Relaxed surfaces of Li2SiF6 (P321)

Miller indices refer to the conventional cell with roughly a = 8.1 Å, c = 4.5 Å. A slab's termination, or an adsorbate's site, needn't be the most stable one. Unless it was free, the lattice is the bulk crystal's, which may come from another functional.

A (11-20) slab (54 F, 18 Li and 9 Si atoms), relaxed in r2SCAN with the first 27 atoms held:
81
Lattice="4.5049 0 0 0 14.1402 0 0 0 25.3818" pbc="T T F"
Li 0 2.603 11.112
Li 0 11.538 11.112
F 3.545 0.726 11.426
F 1.234 4.117 11.357
F 3.166 5.472 11.444
F 1.339 8.669 11.444
F 3.271 10.023 11.357
F 0.96 13.414 11.426
Li 0 7.07 11.538
F 3.166 3.321 12.543
F 1.339 10.82 12.543
Si 0 0 12.615
F 0.96 1.393 12.58
Si 2.201 4.713 12.615
Si 2.304 9.427 12.615
F 3.545 12.748 12.58
F 1.234 6.1 12.727
F 3.271 8.04 12.727
F 3.545 0.667 13.838
Li 2.252 2.102 13.828
F 1.234 3.923 13.76
F 3.271 10.217 13.76
Li 2.252 12.039 13.828
F 0.96 13.473 13.838
F 3.166 5.348 13.856
F 1.339 8.792 13.856
Li 2.252 7.07 14.27
F 3.183 2.988 7.267
F 0.839 6.208 7.333
F 3.666 7.932 7.333
F 1.322 11.153 7.267
F 1.253 1.548 7.409
F 3.252 12.592 7.409
Li 4.372 4.448 7.491
Li 0.133 9.693 7.491
Li 0 0 7.692
Si 2.244 2.337 8.498
F 1.262 3.727 8.485
F 3.394 5.763 8.501
Si 0 7.07 8.485
F 1.111 8.377 8.501
F 3.243 10.414 8.485
Si 2.261 11.803 8.498
F 3.241 0.976 8.637
F 1.264 13.165 8.637
F 3.229 3.155 9.645
F 1.276 10.985 9.645
F 0.889 6.332 9.74
F 3.616 7.808 9.74
F 1.326 1.71 9.798
Li 2.209 4.972 9.769
Li 2.296 9.168 9.769
F 3.179 12.43 9.798
Li 2.252 0 10.212
Li 4.467 4.459 15.167
Li 0.038 9.681 15.167
F 1.355 1.537 15.529
F 3.193 2.998 15.456
F 0.946 6.331 15.508
F 3.559 7.809 15.508
F 1.312 11.142 15.456
F 3.15 12.603 15.529
Li 0 0 15.615
F 1.17 3.69 16.585
F 3.335 10.45 16.585
Si 2.245 2.372 16.721
F 3.519 5.696 16.66
Si 0 7.07 16.721
F 0.986 8.444 16.66
Si 2.26 11.769 16.721
F 3.323 1.042 16.837
F 1.182 13.098 16.837
Li 2.146 4.958 17.647
Li 2.359 9.182 17.647
F 1.345 1.631 17.932
F 3.078 3.269 17.856
F 0.962 6.365 17.903
F 3.543 7.775 17.903
F 1.427 10.871 17.856
F 3.16 12.509 17.932
Li 2.252 0 18.027

A (10-10) slab (36 F, 12 Li and 6 Si atoms), relaxed in r2SCAN:
54
Lattice="4.5049 0 0 0 8.1639 0 0 0 28.6289" pbc="T T F"
F 3.815 8.073 7.405
F 1.709 6.994 7.473
F 1.797 1.295 7.639
Li 0.254 6.567 8.439
Si 2.5 8.149 8.374
Li 2.37 2.678 8.821
F 3.204 6.871 9.324
F 3.271 1.121 9.417
F 3.506 4.034 9.395
F 1.216 8.05 9.557
F 0.98 2.85 10.046
F 0.932 5.274 9.969
Si 0.016 4.062 10.732
Li 0.085 1.014 10.802
Li 2.246 6.423 10.848
F 3.626 2.834 11.479
F 3.577 5.234 11.508
F 3.312 8.006 11.806
F 1.042 4.129 12.083
F 1.381 1.149 12.358
F 1.349 6.909 12.511
Li 2.287 2.863 12.853
Si 2.323 8.147 13.159
Li 4.497 5.574 13.368
F 3.28 1.241 13.763
F 3.262 6.998 13.979
F 3.177 4.152 14.102
F 1.328 0.07 14.527
F 1.243 2.917 14.65
F 1.225 5.323 14.866
Li 0.008 1.492 15.261
Si 2.182 4.065 15.47
Li 2.218 6.945 15.776
F 3.156 2.827 16.118
F 3.124 5.231 16.271
F 3.463 0.047 16.546
F 1.193 3.924 16.823
F 0.928 1.153 17.121
F 0.879 6.916 17.15
Li 2.259 2.341 17.781
Li 4.42 5.096 17.827
Si 4.489 8.144 17.897
F 3.525 6.931 18.583
F 3.573 1.192 18.66
F 3.289 3.968 19.072
F 1.234 5.203 19.212
F 0.999 8.116 19.234
F 1.301 2.789 19.305
Li 2.135 6.76 19.808
Li 4.251 2.485 20.19
Si 2.005 4.067 20.255
F 2.708 5.377 20.99
F 2.796 2.912 21.156
F 0.69 3.991 21.224

A (10-12) slab (90 F, 30 Li and 15 Si atoms), relaxed in r2SCAN with the first 57 atoms held:
135
Lattice="8.1639 0 0 0 14.8405 0 0 0 26.5139" pbc="T T F"
F 1.223 3.662 11.226
F 6.975 3.718 11.208
Li 5.295 8.153 11.152
Li 6.661 0.255 11.304
Si 0 7.925 11.278
F 4.048 11.875 11.322
F 4.194 4.034 11.395
F 0.112 9.54 11.779
F 8.13 1.7 11.851
Si 4.082 5.649 11.896
F 5.305 9.912 11.948
Li 2.579 13.319 11.87
Li 1.213 5.421 12.022
F 2.893 9.856 11.965
F 5.324 1.501 12.312
F 2.911 1.618 12.275
F 4.011 7.269 12.392
F 1.145 7.466 12.44
F 6.907 7.651 12.381
Li 5.737 3.419 12.66
Si 4.082 10.839 12.66
Li 7.087 10.839 12.66
F 6.907 14.027 12.939
F 1.145 14.212 12.88
F 4.011 14.409 12.928
F 2.911 5.219 13.045
F 5.324 5.337 13.008
Li 1.213 1.416 13.298
Si 4.082 1.189 13.424
F 2.893 11.822 13.354
F 5.305 11.766 13.372
F 8.13 5.138 13.469
Li 2.579 8.359 13.45
F 0.112 12.138 13.541
F 4.194 2.804 13.925
Li 6.661 6.582 14.016
F 4.048 9.804 13.998
Si 0 13.753 14.042
F 6.975 3.119 14.112
F 1.223 3.176 14.094
Li 5.295 13.525 14.168
F 6.993 9.722 14.421
F 8.092 0.532 14.539
F 2.825 0.914 14.527
F 1.242 9.605 14.458
F 5.227 0.729 14.586
Si 0 4.103 14.806
Li 3.005 4.103 14.806
Li 1.655 11.523 14.806
F 5.227 7.476 15.026
F 2.825 7.291 15.085
F 8.092 7.673 15.074
F 6.993 13.323 15.191
F 1.242 13.441 15.154
Li 5.295 9.52 15.444
F 1.223 5.029 15.519
F 6.975 5.086 15.501
F 3.867 10.531 7.057
F 2.978 8.343 7.75
F 5.4 8.717 7.676
Li 2.766 11.971 7.927
F 2.794 0.215 8.032
F 5.215 0.213 7.967
Si 4.063 9.482 8.319
F 1.126 12.769 8.536
Li 6.809 9.648 8.681
F 6.891 12.571 8.67
F 4.014 13.075 8.658
Li 1.314 0.036 9.144
F 2.805 10.352 9.102
F 5.185 10.513 9.115
Si 4.084 14.777 9.076
F 8.09 3.835 9.204
F 0.095 10.706 9.256
Li 2.682 7.307 9.369
F 4.066 1.512 9.651
F 4.139 8.454 9.737
Si 8.139 12.366 9.721
F 7.019 1.735 9.81
F 1.259 1.848 9.768
Li 5.306 12.336 9.849
Li 6.827 5.114 9.991
F 6.993 8.329 10.116
F 1.228 8.232 10.152
F 8.11 13.984 10.207
F 5.232 14.291 10.27
F 2.84 14.385 10.275
Si 8.156 2.718 10.463
Li 2.962 2.574 10.647
Li 1.641 10.207 10.553
F 5.242 6.087 10.716
F 2.846 5.943 10.758
F 8.11 6.307 10.762
F 1.244 12.056 10.824
F 7.016 11.936 10.931
Li 6.613 1.62 15.637
F 4.164 5.379 15.622
Si 8.145 9.296 15.584
F 4.108 13.234 15.725
F 0.144 10.929 16.089
F 8.138 3.083 16.161
Li 1.326 6.807 16.182
Si 4.102 6.971 16.206
F 2.909 11.211 16.175
Li 2.577 14.723 16.158
F 5.317 11.263 16.376
F 2.924 3.001 16.498
F 5.33 2.751 16.608
F 4.07 8.619 16.693
F 1.158 8.837 16.747
F 6.927 9.065 16.666
Li 7.043 12.293 16.771
Li 5.56 4.712 16.882
Si 4.044 12.166 17.035
F 6.854 0.428 17.18
F 1.08 0.529 17.201
F 3.878 0.897 17.198
F 2.882 6.624 17.296
F 5.307 6.6 17.269
Li 2.754 9.667 17.353
Li 1.241 2.518 17.548
Si 4.03 2.545 17.745
F 2.786 13.128 17.654
F 5.178 13.057 17.885
F 8.131 13.342 17.936
F 4.297 4.126 18.174
F 3.808 11.071 18.29
Li 5.294 0.147 18.377
Si 8.044 0.231 18.393
F 8.061 1.842 18.742
F 2.7 2.384 18.729
F 5.068 1.948 18.894
Li 1.533 13.061 18.938
F 1.075 14.687 19.513
F 6.835 14.694 19.458

A (0001) slab (54 F, 18 Li and 9 Si atoms), relaxed in r2SCAN with the first 33 atoms held:
81
Lattice="8.1639 0 0 -4.0819 7.0701 0 0 0 27.3011" pbc="T T F"
F 1.223 0.667 11.261
F 6.975 0.726 11.261
F 4.048 5.677 11.261
F 4.194 0.97 11.535
F 2.825 2.953 11.535
F 5.227 3.147 11.535
F -0.071 3.321 11.64
F 1.242 5.348 11.64
F -1.17 5.472 11.64
Si 4.082 2.357 12.502
Li 5.737 0 12.553
Li 1.213 2.102 12.553
Si 0 4.713 12.605
Li -2.869 4.969 12.553
F 2.911 1.599 13.467
F 5.324 1.722 13.467
F 4.011 3.749 13.467
F 1.145 3.923 13.572
F -1.257 4.117 13.572
F 0.112 6.1 13.572
F -0.034 1.393 13.846
F 2.893 6.344 13.846
F -2.859 6.403 13.846
Si 0 0 14.806
Li 3.005 0 14.806
Li -1.503 2.603 14.806
Li 2.579 4.467 14.806
F 1.223 0.667 15.766
F 6.975 0.726 15.766
F 4.048 5.677 15.766
F 4.194 0.97 16.04
F 2.825 2.953 16.04
F 5.227 3.147 16.04
F 4.311 0.978 7.031
F 2.773 2.847 7.031
F 5.161 3.245 7.031
F -0.036 3.308 7.206
F -1.199 5.447 7.206
F 1.235 5.385 7.206
Si 4.082 2.357 7.911
Li 1.289 2.282 8.037
Li -2.751 4.813 8.037
Li 1.462 7.046 8.037
Si 0 4.713 8.082
F 2.937 1.564 8.964
F 5.341 1.761 8.964
F 3.968 3.745 8.964
F 1.142 3.933 9.132
F -1.247 4.115 9.132
F 0.105 6.093 9.132
F -0.018 1.388 9.322
F -2.871 6.392 9.322
F 2.889 6.36 9.322
Li 2.996 0.052 10.103
Li 6.62 2.569 10.103
Li 2.629 4.449 10.103
Si 0 0 10.265
F -0.064 3.325 16.344
F 1.234 5.352 16.344
F -1.17 5.463 16.344
Li 5.752 0.022 16.949
Li 1.225 2.078 16.949
Li 5.269 4.971 16.949
Si 4.082 2.357 16.964
Si 0 4.713 17.288
F 2.911 1.622 17.978
F 5.304 1.71 17.978
F 4.031 3.738 17.978
F 0.115 1.378 18.349
F 1.165 3.965 18.29
F -1.23 4.079 18.29
F 0.065 6.096 18.29
F -2.946 6.282 18.349
F 2.831 6.481 18.349
Li 2.734 0.047 18.981
Li 6.756 2.344 18.981
Li 2.756 4.679 18.981
Si 0 0 19.38
F 1.325 0.501 20.261
F 7.067 0.897 20.261
F 3.854 5.672 20.261
